Relaxed crystal structures

Pd2Au5 (C2/c), relaxed in r2SCAN:
{"group": "C2/c", "cell": {"a": 12.851, "b": 4.907, "c": 7.456, "beta": 91.71}, "sites": [["Pd", "8f", 0.0713, 0.1744, 0.1067], ["Au", "4e", 0, 0.6776, 0.25], ["Au", "8f", 0.1394, 0.3254, 0.4627], ["Au", "8f", 0.214, 0.1689, 0.8216]]}

YPd4Au3 (Pmma), relaxed in r2SCAN:
{"group": "Pmma", "cell": {"a": 9.305, "b": 6.015, "c": 4.89}, "sites": [["Y", "2a", 0, 0, 0], ["Pd", "4h", 0, 0.2557, 0.5], ["Pd", "4k", 0.25, 0.2614, 0.1408], ["Au", "2b", 0, 0.5, 0], ["Au", "2e", 0.25, 0, 0.6053], ["Au", "2f", 0.25, 0.5, 0.6449]]}

Pd3Au2Bi (P-3m1), relaxed in r2SCAN:
{"group": "P-3m1", "cell": {"a": 4.638, "c": 5.636}, "sites": [["Pd", "1a", 0, 0, 0], ["Pd", "2d", "1/3", "2/3", 0.3431], ["Au", "2d", "1/3", "2/3", 0.8541], ["Bi", "1b", 0, 0, 0.5]]}

PdCu3Au4 (P4/mmm), relaxed in r2SCAN:
{"group": "P4/mmm", "cell": {"a": 2.904, "c": 14.163}, "sites": [["Pd", "1a", 0, 0, 0], ["Cu", "1b", 0, 0, 0.5], ["Cu", "2g", 0, 0, 0.256], ["Au", "2h", 0.5, 0.5, 0.1365], ["Au", "2h", 0.5, 0.5, 0.3781]]}

Pd4Au4Cd (I4/mmm), relaxed in r2SCAN:
{"group": "I4/mmm", "cell": {"a": 8.648, "c": 3.958}, "sites": [["Pd", "8h", 0.3331, 0.3331, 0], ["Au", "8i", 0.33, 0, 0], ["Cd", "2a", 0, 0, 0]]}

YPd4Au3 (Pmma), relaxed in revTPSS:
{"group": "Pmma", "cell": {"a": 9.244, "b": 5.937, "c": 4.852}, "sites": [["Y", "2a", 0, 0, 0], ["Pd", "4h", 0, 0.257, 0.5], ["Pd", "4k", 0.25, 0.2612, 0.1427], ["Au", "2b", 0, 0.5, 0], ["Au", "2e", 0.25, 0, 0.6095], ["Au", "2f", 0.25, 0.5, 0.6457]]}

Pd6Au5Ge (Immm), relaxed in r2SCAN:
{"group": "Immm", "cell": {"a": 4.35, "b": 6.964, "c": 12.706}, "sites": [["Pd", "4g", 0, 0.2905, 0], ["Pd", "8l", 0, 0.2249, 0.3461], ["Au", "2b", 0, 0.5, 0.5], ["Au", "4i", 0, 0, 0.1563], ["Au", "4j", 0.5, 0, 0.3087], ["Ge", "2c", 0.5, 0.5, 0]]}

Pd2Au3 (Cmcm), relaxed in r2SCAN:
{"group": "Cmcm", "cell": {"a": 14.238, "b": 4.873, "c": 4.753}, "sites": [["Pd", "8g", 0.0997, 0.1763, 0.25], ["Au", "4c", 0, 0.6796, 0.25], ["Au", "8g", 0.1984, 0.6794, 0.25]]}

Pd5Au7 (C2/m), relaxed in r2SCAN:
{"group": "C2/m", "cell": {"a": 14.673, "b": 2.861, "c": 10.606, "beta": 117.74}, "sites": [["Pd", "2a", 0, 0, 0], ["Pd", "4i", 0.1674, 0, 0.5009], ["Pd", "4i", 0.3064, 0, 0.2524], ["Au", "2d", 0, 0.5, 0.5], ["Au", "4i", 0.0286, 0, 0.7509], ["Au", "4i", 0.3328, 0, 0.9966], ["Au", "4i", 0.3584, 0, 0.7461]]}
